Relaxed structures from a DFT study of Al on Ti's site in a stack of monoclinic ZrO2(010) between TiN(001) electrodes with 5.5 more O per nm²

They can include metastable forms and reference structures, such as a clean host or a free molecule. Learned potentials proposed many of the starting structures, and made any amorphous part.

A periodic cell (AlN60O124Ti59Zr56), relaxed in r2SCAN:
300
Lattice="10.6607 0 0 3.6445 10.1684 0 0.5174 -0.2549 30.6042" pbc="T T T"
Ti 5.832 7.706 -0.002
N 4.834 1.307 0.147
N 11.249 2.252 0.112
N 11.955 6.398 0.136
Ti 9.865 6.66 0.057
N 6.116 9.843 0.11
N 8.93 0.413 0.192
N 7.21 3.032 0.151
N 3.049 3.894 0.19
N 9.563 4.694 0.24
N 5.404 5.625 0.19
N 7.835 7.24 0.228
N 3.674 8.136 0.195
N 10.222 8.94 0.223
Ti 11.326 2.146 2.126
N 0.356 0.081 2.217
Ti 8.972 0.494 2.194
N 6.876 0.918 2.193
Ti 4.789 1.344 2.183
N 2.732 1.762 2.191
N 9.255 2.585 2.188
Ti 7.196 3.008 2.197
N 5.117 3.465 2.166
Ti 3.036 3.827 2.216
N 11.651 4.286 2.163
Ti 9.581 4.657 2.24
N 7.494 5.138 2.207
Ti 5.415 5.585 2.248
N 3.366 6.018 2.187
Ti 11.967 6.415 2.241
N 9.896 6.816 2.205
N 5.755 7.716 2.202
Ti 3.684 8.186 2.216
N 12.271 8.533 2.191
N 8.144 9.38 2.166
Ti 6.056 9.876 2.189
Ti 7.831 7.257 2.263
Ti 10.219 8.978 2.258
N 8.936 0.494 4.337
Ti 6.868 0.913 4.335
N 4.806 1.337 4.319
Ti 2.745 1.756 4.328
N 11.333 2.181 4.309
Ti 9.257 2.597 4.331
N 7.196 3.025 4.33
Ti 5.123 3.462 4.319
N 3.058 3.878 4.326
Ti 11.673 4.266 4.296
N 9.584 4.699 4.332
Ti 7.495 5.137 4.304
N 5.434 5.589 4.342
Ti 3.364 5.993 4.309
N 11.962 6.402 4.326
Ti 9.887 6.821 4.327
Ti 5.743 7.706 4.344
N 3.674 8.132 4.325
N 10.197 8.956 4.344
Ti 8.137 9.395 4.296
N 6.059 9.826 4.315
Ti 0.34 0.101 4.362
N 7.815 7.264 4.36
Ti 12.271 8.544 4.358
Ti 8.923 0.537 6.434
Ti 4.812 1.314 6.448
N 11.675 4.279 6.443
Ti 9.558 4.675 6.426
N 7.52 5.138 6.374
Ti 11.964 6.36 6.417
Ti 3.617 8.13 6.394
Ti 10.155 8.957 6.441
N 8.117 9.39 6.431
Ti 6.076 9.866 6.412
N 0.307 0.094 6.472
N 6.869 0.9 6.466
N 2.749 1.774 6.453
Ti 11.339 2.203 6.463
N 9.276 2.586 6.467
Ti 7.232 3.071 6.478
N 5.157 3.476 6.467
Ti 3.064 3.878 6.466
Ti 5.468 5.591 6.48
N 3.363 6.011 6.466
N 9.89 6.795 6.477
Ti 7.842 7.224 6.467
N 5.716 7.744 6.496
N 12.241 8.551 6.492
N 4.842 1.438 8.428
N 3.138 3.879 8.438
N 9.718 4.603 8.447
N 11.941 6.442 8.424
N 5.904 9.866 8.444
N 11.369 2.159 8.473
N 7.206 2.899 8.489
N 5.438 5.612 8.453
N 7.924 7.239 8.518
Ti 5.5 7.98 8.517
N 10.161 8.96 8.475
N 8.891 0.55 8.617
Ti 5.264 3.469 8.6
Ti 9.941 6.524 8.644
N 3.598 8.157 8.585
Ti 6.878 0.929 8.72
Ti 12.214 8.504 8.671
Ti 10.899 0.225 8.768
Ti 3.298 5.928 8.949
Ti 2.912 1.608 9.021
Ti 9.271 2.707 9.038
Ti 11.749 4.164 8.994
Ti 8.33 9.1 9.12
Al 6.865 6.087 9.609
O 3.675 0.274 10.287
O 2.048 5.124 10.361
O 6.173 7.621 10.355
O 5.074 3.369 10.528
O 10.644 3.507 10.505
O 10.093 6.211 10.535
O 6.748 0.813 10.636
O 4.256 6.046 10.626
O 11.976 8.584 10.575
O 10.725 0.518 10.653
O 2.467 2.476 10.657
O 7.366 4.959 10.792
O 8.935 8.569 10.804
O 8.531 2.505 10.96
Zr 8.756 0.279 11.523
Zr 3.52 4.376 11.566
Zr 9.145 4.623 11.614
Zr 6.463 2.591 11.841
Zr 11.54 2.144 11.978
Zr 10.595 7.587 11.988
Zr 7.92 9.869 12.039
Zr 5.205 7.197 12.15
O 4.936 1.372 12.846
O 9.104 6.283 12.872
O 10.064 1.089 13.006
O 3.661 6.076 12.964
O 2.206 0.957 13.1
O 2.268 3.563 13.079
O 10.355 3.622 13.123
O 5.009 3.753 13.121
O 4.154 8.603 13.136
O 6.746 8.608 13.083
O 12.054 8.877 13.053
O 7.49 1.129 13.157
O 7.704 3.713 13.17
O 11.648 6.325 13.31
O 9.417 8.834 13.258
O 6.37 6.2 13.432
Zr 13.306 7.415 14.1
Zr 3.607 2.319 14.17
Zr 8.941 2.332 14.213
Zr 8.029 7.32 14.23
Zr 6.239 4.551 14.645
Zr 11.582 4.645 14.598
Zr 5.357 9.64 14.563
Zr 10.753 9.72 14.651
O 3.465 0.574 15.263
O 8.732 0.657 15.423
O 2.534 5.727 15.381
O 7.9 5.68 15.424
O 2.155 3.207 15.69
O 4.801 3.208 15.674
O 10.164 3.253 15.684
O 3.912 8.309 15.67
O 6.57 8.305 15.713
O 9.26 8.295 15.725
O 11.917 8.323 15.703
O 7.483 3.182 15.76
O 0.792 0.639 15.966
O 6.082 0.65 16.007
O 10.576 5.721 16.022
O 5.253 5.688 16.057
Zr 3.552 4.622 16.766
Zr 8.912 4.596 16.817
Zr 8.032 9.686 16.77
Zr 13.389 9.684 16.777
Zr 6.193 2.318 17.241
Zr 11.542 2.321 17.206
Zr 5.329 7.401 17.217
Zr 10.666 7.412 17.224
O 4.465 1.238 17.917
O 9.835 1.24 17.933
O 3.615 6.327 17.93
O 8.97 6.318 17.954
O 2.3 3.706 18.256
O 4.968 3.709 18.334
O 7.638 3.705 18.299
O 10.311 3.708 18.332
O 4.118 8.802 18.33
O 6.78 8.785 18.258
O 9.444 8.805 18.341
O 12.114 8.791 18.255
O 1.816 1.229 18.652
O 7.14 1.23 18.672
O 6.279 6.321 18.681
O 11.615 6.322 18.68
Zr 3.527 2.32 19.382
Zr 8.872 2.308 19.389
Zr 8.004 7.402 19.392
Zr 13.339 7.405 19.39
Zr 6.241 4.602 19.835
Zr 11.569 4.606 19.828
Zr 5.387 9.686 19.83
Zr 10.713 9.681 19.833
O 3.473 0.591 20.523
O 8.798 0.592 20.53
O 2.641 5.673 20.525
O 7.965 5.675 20.535
O 2.136 3.209 20.934
O 4.801 3.204 20.874
O 10.124 3.211 20.869
O 3.951 8.289 20.875
O 6.609 8.291 20.938
O 9.278 8.286 20.88
O 11.943 8.288 20.932
O 7.469 3.212 20.969
O 0.784 0.605 21.262
O 6.139 0.587 21.289
O 5.307 5.669 21.305
O 10.627 5.672 21.296
Zr 3.579 4.591 21.999
Zr 8.904 4.59 22.013
Zr 8.045 9.674 21.997
Zr 13.388 9.683 21.992
Zr 6.194 2.324 22.437
Zr 11.515 2.338 22.427
Zr 5.347 7.391 22.449
Zr 10.667 7.399 22.427
O 4.488 1.218 23.139
O 3.619 6.308 23.148
O 8.939 6.32 23.147
O 9.805 1.225 23.181
O 2.307 3.72 23.488
O 7.657 3.71 23.545
O 10.312 3.72 23.532
O 4.093 8.775 23.522
O 6.767 8.768 23.48
O 9.431 8.782 23.532
O 12.095 8.793 23.464
O 4.982 3.699 23.552
O 1.824 1.229 23.802
O 7.158 1.263 23.878
O 6.266 6.296 23.928
O 11.629 6.31 23.876
Zr 3.522 2.305 24.579
Zr 8.892 2.329 24.642
Zr 7.972 7.366 24.608
Zr 13.305 7.371 24.587
Zr 5.312 9.726 25.014
Zr 10.677 9.713 24.973
Zr 6.276 4.561 25.103
Zr 11.601 4.621 25.079
O 3.336 0.612 25.73
O 7.919 5.718 25.832
O 8.641 0.698 25.877
O 2.617 5.683 25.874
O 3.841 8.302 26.047
O 4.831 3.129 26.079
O 2.188 3.168 26.133
O 10.215 3.278 26.052
O 9.2 8.288 26.087
O 11.886 8.383 26.086
O 6.49 8.341 26.184
O 5.878 0.542 26.335
O 11.244 0.672 26.306
O 7.524 3.236 26.305
O 10.568 5.84 26.403
O 5.195 5.602 26.463
Zr 7.895 9.658 27.206
Zr 13.312 9.674 27.239
Zr 3.61 4.416 27.279
Zr 9.078 4.673 27.274
Zr 5.117 7.336 27.516
Zr 6.215 2.118 27.558
Zr 11.559 2.254 27.632
Zr 10.582 7.643 27.59
O 4.429 1.139 28.373
O 4.201 8.922 28.464
O 10.025 3.308 28.575
O 2.054 3.79 28.625
O 12.257 8.38 28.635
O 2.083 0.806 28.663
O 7.435 0.952 28.683
O 10.209 0.977 28.693
O 5.277 3.516 28.702
O 3.893 5.994 28.663
O 9.139 8.788 28.667
O 7.766 4.83 28.766
O 10.133 6.162 28.811
O 6.573 7.607 28.79
Ti 0.758 -0.116 29.961
Ti 3.352 1.232 30.05
Ti 9.792 2.392 30.25
Ti 7.383 0.753 30.481
Ti 12.292 4.012 30.519
Ti 7.958 4.885 30.528
Ti 12.675 8.3 30.539
Ti 5.515 3.335 30.578
Ti 3.882 5.895 30.567
Ti 8.8 9.021 30.582

A periodic cell (AlN60O124Ti59Zr56), relaxed in r2SCAN:
300
Lattice="10.6607 0 0 3.6445 10.1684 0 0.5174 -0.2549 30.6042" pbc="T T T"
Ti 5.826 7.697 0.014
N 11.239 2.253 0.121
N 11.951 6.396 0.145
Ti 9.863 6.653 0.061
N 6.112 9.844 0.113
N 8.928 0.413 0.2
N 4.831 1.306 0.153
N 7.206 3.032 0.162
N 3.045 3.883 0.199
N 5.402 5.62 0.194
N 7.836 7.233 0.234
N 3.671 8.132 0.199
N 10.219 8.938 0.23
N 9.559 4.691 0.251
Ti 11.316 2.146 2.142
N 0.355 0.076 2.229
Ti 8.967 0.492 2.202
N 6.872 0.915 2.202
Ti 4.789 1.341 2.184
N 2.727 1.755 2.207
N 9.252 2.583 2.203
Ti 7.197 3.012 2.218
N 5.111 3.459 2.174
Ti 3.029 3.828 2.228
N 11.646 4.284 2.175
N 7.491 5.136 2.23
N 3.36 6.015 2.191
N 9.894 6.814 2.219
N 5.753 7.714 2.202
Ti 3.676 8.184 2.222
N 12.27 8.532 2.203
N 8.139 9.38 2.171
Ti 6.047 9.877 2.177
Ti 9.575 4.662 2.257
Ti 5.412 5.578 2.259
Ti 11.965 6.407 2.252
Ti 7.828 7.246 2.275
Ti 10.22 8.973 2.267
Ti 6.87 0.912 4.348
N 4.798 1.332 4.324
Ti 2.734 1.741 4.338
N 11.329 2.173 4.323
Ti 9.262 2.589 4.342
N 7.19 3.027 4.334
Ti 5.111 3.45 4.325
N 3.048 3.87 4.332
Ti 11.658 4.265 4.31
Ti 7.495 5.135 4.344
N 5.431 5.582 4.345
Ti 3.363 6 4.313
N 11.958 6.405 4.335
Ti 9.887 6.819 4.345
Ti 5.743 7.712 4.321
N 3.675 8.126 4.349
Ti 8.13 9.387 4.293
N 6.057 9.815 4.33
Ti 0.34 0.083 4.379
N 8.938 0.49 4.352
N 9.576 4.701 4.352
N 7.815 7.259 4.366
Ti 12.267 8.547 4.365
N 10.196 8.954 4.353
N 2.738 1.751 6.447
Ti 7.216 3.025 6.448
N 5.13 3.465 6.444
Ti 3.043 3.876 6.447
Ti 9.58 4.663 6.448
Ti 11.974 6.374 6.421
Ti 3.674 8.104 6.445
N 8.117 9.38 6.448
N 0.318 0.072 6.505
Ti 8.92 0.535 6.466
N 6.865 0.91 6.492
Ti 4.792 1.299 6.46
Ti 11.332 2.192 6.489
N 9.269 2.588 6.476
N 11.653 4.284 6.496
N 7.51 5.141 6.478
Ti 5.424 5.612 6.451
N 3.362 6.003 6.488
N 9.889 6.811 6.481
Ti 7.805 7.282 6.462
N 5.732 7.707 6.496
N 12.258 8.547 6.503
Ti 10.154 8.97 6.451
Ti 6.075 9.806 6.504
N 4.847 1.466 8.412
N 3.122 3.848 8.435
N 5.495 5.556 8.42
N 11.946 6.439 8.426
N 5.921 9.824 8.443
N 11.363 2.156 8.473
N 7.208 3.028 8.502
N 9.526 4.676 8.47
N 7.862 7.197 8.52
N 10.153 8.92 8.487
N 8.894 0.553 8.609
Ti 5.138 3.496 8.589
N 3.645 8.103 8.586
Ti 6.862 0.981 8.709
Ti 9.956 6.656 8.66
Ti 12.231 8.508 8.687
Ti 0.288 0.147 8.751
Al 7.438 5.189 8.773
Ti 5.63 7.731 8.801
Ti 3.3 5.982 8.92
Ti 2.895 1.598 9.038
Ti 11.751 4.217 8.966
Ti 9.317 2.679 9.073
Ti 8.282 9.064 9.123
O 3.737 0.337 10.26
O 2.086 5.138 10.346
O 5.07 3.412 10.532
O 10.649 3.55 10.473
O 7.483 4.997 10.548
O 10.157 6.252 10.52
O 6.115 8.106 10.503
O 10.729 0.529 10.634
O 6.75 0.828 10.605
O 2.456 2.469 10.65
O 4.304 6.154 10.573
O 11.995 8.596 10.572
O 8.918 8.568 10.799
O 8.564 2.477 10.952
Zr 8.779 0.291 11.511
Zr 3.548 4.449 11.569
Zr 9.108 4.672 11.56
Zr 6.438 2.56 11.841
Zr 11.541 2.164 11.966
Zr 10.605 7.601 11.995
Zr 7.868 9.841 12.018
Zr 5.257 7.229 12.125
O 4.919 1.344 12.819
O 3.683 6.081 12.937
O 9.112 6.297 12.856
O 10.069 1.091 12.997
O 2.199 0.959 13.091
O 7.487 1.137 13.146
O 2.285 3.58 13.056
O 10.363 3.626 13.11
O 5.012 3.731 13.119
O 7.692 3.727 13.109
O 4.173 8.596 13.143
O 12.064 8.885 13.05
O 6.755 8.611 13.156
O 9.413 8.849 13.248
O 11.662 6.334 13.301
O 6.405 6.185 13.397
Zr 3.607 2.318 14.15
Zr 13.323 7.417 14.089
Zr 8.943 2.351 14.184
Zr 8.047 7.321 14.235
Zr 6.24 4.561 14.63
Zr 11.583 4.645 14.578
Zr 5.36 9.64 14.57
Zr 10.759 9.727 14.641
O 3.462 0.583 15.267
O 8.739 0.668 15.405
O 2.546 5.728 15.36
O 7.904 5.679 15.418
O 2.152 3.211 15.674
O 4.799 3.211 15.666
O 7.481 3.186 15.731
O 10.162 3.256 15.673
O 3.915 8.314 15.671
O 6.577 8.307 15.733
O 9.269 8.3 15.722
O 11.924 8.33 15.695
O 0.792 0.643 15.97
O 6.084 0.654 16
O 5.256 5.695 16.043
O 10.584 5.725 16.011
Zr 3.554 4.624 16.751
Zr 8.918 4.597 16.807
Zr 8.033 9.691 16.767
Zr 13.388 9.694 16.766
Zr 6.194 2.324 17.227
Zr 11.544 2.326 17.197
Zr 5.331 7.404 17.217
Zr 10.672 7.415 17.215
O 4.469 1.242 17.913
O 9.834 1.247 17.926
O 3.615 6.328 17.923
O 8.973 6.321 17.945
O 2.303 3.709 18.246
O 12.117 8.794 18.249
O 4.971 3.712 18.328
O 7.64 3.706 18.284
O 10.313 3.712 18.326
O 4.119 8.805 18.328
O 6.784 8.791 18.266
O 9.447 8.806 18.337
O 1.816 1.234 18.65
O 7.139 1.235 18.666
O 6.282 6.323 18.678
O 11.617 6.326 18.677
Zr 3.529 2.323 19.374
Zr 8.872 2.31 19.381
Zr 8.01 7.403 19.385
Zr 13.342 7.408 19.381
Zr 6.242 4.603 19.828
Zr 11.572 4.609 19.821
Zr 5.39 9.689 19.824
Zr 10.716 9.685 19.826
O 3.476 0.594 20.52
O 8.802 0.594 20.524
O 2.645 5.675 20.52
O 7.97 5.675 20.528
O 2.137 3.212 20.93
O 4.803 3.206 20.87
O 10.126 3.212 20.865
O 3.954 8.29 20.872
O 6.612 8.293 20.939
O 9.281 8.287 20.876
O 11.945 8.291 20.928
O 7.469 3.213 20.964
O 0.787 0.606 21.262
O 6.142 0.588 21.288
O 5.311 5.669 21.303
O 10.631 5.672 21.294
Zr 3.579 4.592 21.993
Zr 8.906 4.591 22.007
Zr 8.046 9.675 21.992
Zr 13.389 9.684 21.985
Zr 6.194 2.325 22.433
Zr 11.516 2.339 22.422
Zr 5.348 7.393 22.444
Zr 10.669 7.401 22.422
O 4.487 1.219 23.136
O 3.619 6.308 23.145
O 8.94 6.321 23.143
O 9.804 1.227 23.177
O 2.307 3.721 23.485
O 7.658 3.71 23.541
O 10.313 3.72 23.531
O 4.095 8.775 23.52
O 6.768 8.769 23.481
O 9.433 8.782 23.53
O 12.097 8.794 23.463
O 4.983 3.7 23.552
O 1.822 1.231 23.805
O 7.157 1.264 23.879
O 6.265 6.298 23.929
O 11.628 6.313 23.877
Zr 3.522 2.305 24.575
Zr 8.892 2.328 24.636
Zr 7.975 7.365 24.603
Zr 13.308 7.371 24.583
Zr 5.314 9.725 25.012
Zr 10.68 9.712 24.971
Zr 6.275 4.562 25.1
Zr 11.601 4.621 25.075
O 3.338 0.612 25.729
O 7.922 5.717 25.83
O 8.644 0.697 25.876
O 2.619 5.682 25.872
O 3.844 8.3 26.046
O 4.829 3.129 26.08
O 2.186 3.169 26.135
O 10.213 3.277 26.052
O 9.204 8.286 26.085
O 11.889 8.381 26.089
O 6.493 8.341 26.188
O 5.883 0.54 26.338
O 11.247 0.669 26.309
O 7.523 3.237 26.306
O 10.57 5.836 26.408
O 5.199 5.599 26.469
Zr 7.901 9.656 27.201
Zr 13.315 9.67 27.236
Zr 3.608 4.417 27.277
Zr 9.076 4.669 27.271
Zr 5.122 7.334 27.52
Zr 6.213 2.12 27.556
Zr 11.556 2.253 27.63
Zr 10.584 7.641 27.591
O 4.427 1.135 28.375
O 4.201 8.921 28.466
O 10.026 3.309 28.579
O 2.055 3.786 28.631
O 12.255 8.382 28.64
O 2.078 0.81 28.668
O 7.431 0.96 28.692
O 10.205 0.975 28.696
O 5.274 3.512 28.708
O 3.89 5.992 28.666
O 9.139 8.783 28.669
O 7.768 4.825 28.769
O 10.137 6.162 28.818
O 6.569 7.598 28.801
Ti 0.755 -0.117 29.96
Ti 3.354 1.233 30.046
Ti 9.791 2.393 30.253
Ti 7.38 0.758 30.486
Ti 12.29 4.005 30.521
Ti 7.954 4.881 30.529
Ti 12.671 8.298 30.545
Ti 5.513 3.334 30.584
Ti 3.879 5.893 30.568
Ti 8.8 9.011 30.587

A periodic cell (AlN60O124Ti59Zr56), relaxed in r2SCAN:
300
Lattice="10.6607 0 0 3.6445 10.1684 0 0.5174 -0.2549 30.6042" pbc="T T T"
Ti 5.846 7.721 -0.003
N 4.846 1.323 0.146
N 11.263 2.26 0.117
N 11.967 6.411 0.141
Ti 9.882 6.667 0.057
N 6.134 9.854 0.115
N 8.945 0.425 0.197
N 7.227 3.043 0.152
N 3.063 3.902 0.194
N 9.578 4.706 0.244
N 5.419 5.638 0.189
N 7.848 7.252 0.231
N 3.69 8.149 0.199
N 10.237 8.956 0.228
Ti 11.343 2.157 2.136
N 0.374 0.092 2.226
Ti 8.99 0.506 2.205
N 6.892 0.932 2.197
Ti 4.806 1.352 2.188
N 2.746 1.774 2.2
N 9.271 2.598 2.197
Ti 7.21 3.016 2.193
N 5.133 3.478 2.167
Ti 3.053 3.837 2.219
N 11.667 4.298 2.164
Ti 9.59 4.667 2.245
N 7.51 5.151 2.209
Ti 5.434 5.601 2.249
N 3.38 6.033 2.184
Ti 11.979 6.43 2.243
N 9.911 6.833 2.211
N 5.772 7.731 2.204
Ti 3.699 8.204 2.216
N 12.288 8.547 2.197
N 8.16 9.396 2.176
Ti 6.068 9.889 2.193
Ti 7.848 7.281 2.262
Ti 10.237 8.993 2.264
N 8.957 0.509 4.347
Ti 6.887 0.932 4.336
N 4.822 1.356 4.322
Ti 2.763 1.772 4.333
N 11.35 2.191 4.319
Ti 9.27 2.61 4.342
N 7.214 3.041 4.332
Ti 5.142 3.467 4.316
N 3.076 3.89 4.33
Ti 11.689 4.27 4.296
N 9.602 4.712 4.33
Ti 7.516 5.151 4.303
N 5.448 5.601 4.333
Ti 3.376 6.013 4.3
N 11.976 6.419 4.322
Ti 9.893 6.844 4.342
Ti 5.768 7.722 4.346
N 3.694 8.145 4.336
N 10.213 8.976 4.348
Ti 8.15 9.421 4.303
N 6.081 9.838 4.326
Ti 0.365 0.11 4.374
N 7.831 7.282 4.362
Ti 12.288 8.565 4.366
Ti 8.956 0.559 6.444
N 11.699 4.291 6.434
Ti 9.575 4.672 6.423
N 7.532 5.16 6.373
Ti 5.477 5.613 6.444
N 3.361 6.027 6.432
Ti 11.998 6.366 6.395
Ti 3.658 8.132 6.426
Ti 10.188 8.999 6.45
N 0.342 0.093 6.507
N 6.896 0.926 6.461
Ti 4.829 1.35 6.457
N 2.771 1.784 6.464
Ti 11.373 2.214 6.481
N 9.297 2.599 6.493
Ti 7.24 3.091 6.523
N 5.17 3.497 6.484
Ti 3.08 3.905 6.473
N 9.903 6.816 6.466
Ti 7.827 7.242 6.508
N 5.744 7.734 6.498
N 12.268 8.568 6.496
N 8.139 9.415 6.483
Ti 6.074 9.855 6.463
N 4.863 1.363 8.41
N 9.774 4.619 8.427
N 5.302 5.654 8.412
N 11.934 6.464 8.42
N 5.985 9.852 8.447
N 11.407 2.157 8.477
N 7.22 2.921 8.473
N 3.162 3.89 8.461
Ti 9.989 6.579 8.509
N 7.883 7.388 8.48
N 10.174 9.031 8.461
N 8.917 0.548 8.629
Ti 5.268 3.709 8.624
Ti 5.624 7.741 8.591
N 3.646 8.122 8.591
Ti 6.897 0.941 8.724
Ti 12.226 8.56 8.654
Ti 0.323 0.171 8.767
Ti 8.216 9.416 8.886
Ti 2.915 1.67 8.995
Ti 9.278 2.739 8.986
Ti 11.762 4.169 9.027
Ti 3.286 6.027 8.952
O 3.7 0.403 10.294
Al 7.827 6.947 10.296
O 12.632 5.164 10.401
O 5.111 3.428 10.544
O 10.588 3.504 10.501
O 9.81 6.321 10.465
O 6.199 7.798 10.476
O 10.723 0.517 10.648
O 2.435 2.545 10.648
O 4.197 6.108 10.634
O 11.955 8.566 10.578
O 6.738 0.77 10.653
O 8.703 8.488 10.786
O 8.425 2.579 10.932
O 7.389 5.363 10.893
Zr 8.742 0.259 11.507
Zr 3.484 4.393 11.546
Zr 9.043 4.574 11.609
Zr 6.385 2.508 11.889
Zr 11.522 2.148 11.966
Zr 10.591 7.574 12
Zr 7.81 9.86 12.044
Zr 5.2 7.142 12.159
O 4.915 1.308 12.89
O 9.111 6.274 12.902
O 10.039 1.09 12.986
O 3.643 6.027 12.987
O 12.047 8.864 13.049
O 2.21 0.91 13.054
O 2.236 3.543 13.077
O 10.323 3.614 13.13
O 4.96 3.703 13.138
O 4.146 8.561 13.138
O 6.733 8.566 13.139
O 7.48 1.103 13.16
O 7.647 3.689 13.152
O 9.41 8.833 13.209
O 11.638 6.316 13.28
O 6.348 6.177 13.481
Zr 13.296 7.396 14.099
Zr 3.57 2.31 14.177
Zr 8.918 2.319 14.213
Zr 8.024 7.29 14.255
Zr 11.55 4.627 14.594
Zr 5.338 9.608 14.571
Zr 10.728 9.706 14.642
Zr 6.203 4.528 14.659
O 3.425 0.564 15.275
O 8.713 0.641 15.415
O 2.498 5.716 15.387
O 7.869 5.654 15.445
O 2.123 3.194 15.684
O 4.766 3.19 15.687
O 10.139 3.238 15.687
O 3.894 8.293 15.672
O 6.551 8.292 15.739
O 9.243 8.291 15.712
O 11.896 8.309 15.696
O 7.457 3.159 15.755
O 0.765 0.626 15.956
O 6.059 0.637 16.003
O 10.545 5.715 16.007
O 5.224 5.67 16.069
Zr 3.524 4.613 16.771
Zr 8.893 4.578 16.824
Zr 8.01 9.677 16.774
Zr 13.368 9.67 16.774
Zr 6.171 2.302 17.245
Zr 11.522 2.301 17.208
Zr 5.312 7.385 17.23
Zr 10.651 7.397 17.223
O 4.448 1.222 17.923
O 9.816 1.226 17.931
O 3.596 6.314 17.939
O 8.957 6.304 17.956
O 2.28 3.69 18.256
O 4.949 3.694 18.341
O 7.619 3.69 18.3
O 10.295 3.692 18.334
O 4.101 8.79 18.332
O 6.766 8.774 18.271
O 9.429 8.79 18.336
O 12.097 8.777 18.253
O 1.801 1.214 18.651
O 7.124 1.216 18.672
O 6.266 6.307 18.685
O 11.6 6.308 18.675
Zr 3.511 2.31 19.388
Zr 8.856 2.296 19.393
Zr 7.992 7.39 19.396
Zr 13.322 7.397 19.395
Zr 6.225 4.588 19.84
Zr 11.553 4.594 19.831
Zr 5.373 9.674 19.834
Zr 10.698 9.669 19.834
O 3.457 0.583 20.528
O 8.785 0.58 20.531
O 2.624 5.664 20.528
O 7.951 5.664 20.537
O 2.122 3.2 20.934
O 4.787 3.194 20.879
O 10.111 3.201 20.87
O 3.938 8.281 20.877
O 6.597 8.28 20.942
O 9.265 8.278 20.879
O 11.929 8.279 20.932
O 7.456 3.2 20.97
O 0.772 0.597 21.265
O 6.127 0.579 21.29
O 5.294 5.661 21.306
O 10.614 5.664 21.295
Zr 3.567 4.585 22.002
Zr 8.893 4.583 22.016
Zr 8.034 9.667 22
Zr 13.377 9.676 21.995
Zr 6.183 2.315 22.442
Zr 11.505 2.329 22.432
Zr 10.657 7.39 22.431
Zr 5.337 7.383 22.454
O 4.48 1.209 23.143
O 8.931 6.314 23.148
O 9.797 1.219 23.183
O 3.61 6.301 23.152
O 2.299 3.714 23.49
O 7.648 3.704 23.546
O 10.304 3.714 23.533
O 4.085 8.769 23.525
O 6.758 8.763 23.482
O 9.424 8.775 23.534
O 12.087 8.787 23.465
O 4.974 3.693 23.555
O 1.819 1.224 23.805
O 7.152 1.257 23.88
O 6.26 6.29 23.928
O 11.623 6.305 23.877
Zr 3.517 2.3 24.585
Zr 8.887 2.326 24.645
Zr 7.965 7.362 24.612
Zr 13.3 7.368 24.592
Zr 5.307 9.722 25.017
Zr 10.67 9.71 24.976
Zr 6.27 4.558 25.106
Zr 11.597 4.618 25.082
O 3.332 0.607 25.736
O 7.916 5.713 25.83
O 8.637 0.695 25.877
O 2.613 5.682 25.877
O 4.828 3.128 26.083
O 2.188 3.168 26.135
O 10.213 3.273 26.052
O 3.838 8.301 26.051
O 9.194 8.283 26.092
O 11.884 8.381 26.087
O 6.486 8.335 26.181
O 5.875 0.535 26.34
O 11.244 0.672 26.309
O 7.522 3.234 26.307
O 10.565 5.837 26.405
O 5.194 5.605 26.465
Zr 7.889 9.65 27.215
Zr 13.311 9.678 27.244
Zr 3.612 4.418 27.284
Zr 9.075 4.671 27.274
Zr 5.115 7.338 27.523
Zr 6.214 2.111 27.562
Zr 11.564 2.256 27.636
Zr 10.584 7.646 27.592
O 4.431 1.139 28.375
O 4.201 8.928 28.467
O 10.034 3.317 28.579
O 2.064 3.791 28.63
O 12.26 8.386 28.637
O 2.088 0.808 28.665
O 7.445 0.957 28.685
O 10.214 0.984 28.695
O 5.286 3.517 28.703
O 3.901 5.997 28.667
O 9.15 8.796 28.672
O 7.776 4.845 28.768
O 10.148 6.169 28.818
O 6.581 7.631 28.786
Ti 0.764 -0.106 29.962
Ti 3.361 1.242 30.051
Ti 9.804 2.404 30.254
Ti 7.399 0.762 30.485
Ti 12.306 4.019 30.529
Ti 7.968 4.899 30.533
Ti 12.686 8.313 30.543
Ti 5.528 3.339 30.581
Ti 3.898 5.904 30.577
Ti 8.815 9.039 30.589
